Relaxed point defects in Pd6Sn5 (C2/c)

Each is one defect in a periodic cell, named by the atoms that it adds and removes. Nearby atoms may have rearranged, and its site needn't be the most stable one. Unless it was free, the lattice is the bulk crystal's, which may come from another functional.

One interstitial H atom (HPd36Sn30), relaxed in r2SCAN with the lattice free:
67
Lattice="2.2312 0.0011 -9.8419 5.9166 -10.9986 -0.0398 -23.7132 21.9719 0.1503" pbc="T T T"
Sn -5.073 6.164 -9.479
Sn -11.276 9.701 -9.408
Sn -16.85 13.534 -9.412
Pd -6.287 3.562 -8.857
Pd -0.32 -0.175 -8.839
Pd -18.167 18.154 -8.779
Sn 4.259 -6.131 -8.359
Sn -7.592 8.531 -8.315
Sn -13.501 12.205 -8.267
Pd -3.001 0.038 -8.012
Pd 2.989 -3.663 -7.821
Pd -14.784 14.672 -7.731
Sn 1.691 -1.389 -7.365
Sn -4.285 2.268 -7.337
Pd -4.273 4.886 -7.344
Sn -10.203 5.93 -7.304
Pd -10.185 8.553 -7.34
Pd -16.124 12.208 -7.283
Pd 0.333 -3.65 -6.932
Pd -11.514 10.99 -6.825
Pd -17.444 14.65 -6.813
Sn -0.988 1.181 -6.451
Sn -6.878 4.883 -6.361
Sn -12.814 8.539 -6.319
Pd 3.687 -7.446 -5.901
Pd -8.16 7.233 -5.822
Pd -14.096 10.9 -5.756
Sn 2.484 -4.845 -5.256
Sn -3.458 -1.153 -5.269
Sn -15.303 13.474 -5.149
Pd -4.82 3.661 -4.887
Pd -10.749 7.339 -4.868
Pd -16.683 10.986 -4.823
Sn -0.268 -2.475 -4.606
Sn -12.112 12.154 -4.486
Sn -18.054 15.845 -4.499
Pd -1.473 0.099 -3.998
Pd -7.41 3.766 -3.933
Pd -19.257 18.445 -3.855
Sn -2.755 2.461 -3.436
Sn -8.692 6.116 -3.395
Sn -14.584 9.817 -3.305
Pd 1.874 -3.651 -2.942
Pd -4.056 0.01 -2.93
Pd -15.903 14.65 -2.823
Pd 0.555 -1.209 -2.472
Sn -5.367 5.069 -2.451
Pd -5.385 2.447 -2.415
Pd -11.297 6.114 -2.411
Sn -11.285 8.732 -2.417
Sn -17.26 12.388 -2.389
Pd -0.786 -3.672 -2.024
Pd -18.559 14.662 -1.934
Pd -12.571 10.962 -1.75
Sn -2.069 -1.206 -1.488
Sn -7.978 2.468 -1.44
Sn -19.828 17.131 -1.396
Pd 2.597 -7.154 -0.976
Pd -9.282 7.437 -0.898
Pd -15.249 11.174 -0.914
Sn 1.28 -2.534 -0.343
Sn -4.29 1.298 -0.35
Sn -10.497 4.836 -0.276
H -5.941 0.001 0.03
Pd -5.917 3.678 0.037
Pd -11.884 7.32 0.05
Pd -17.799 10.985 0.099
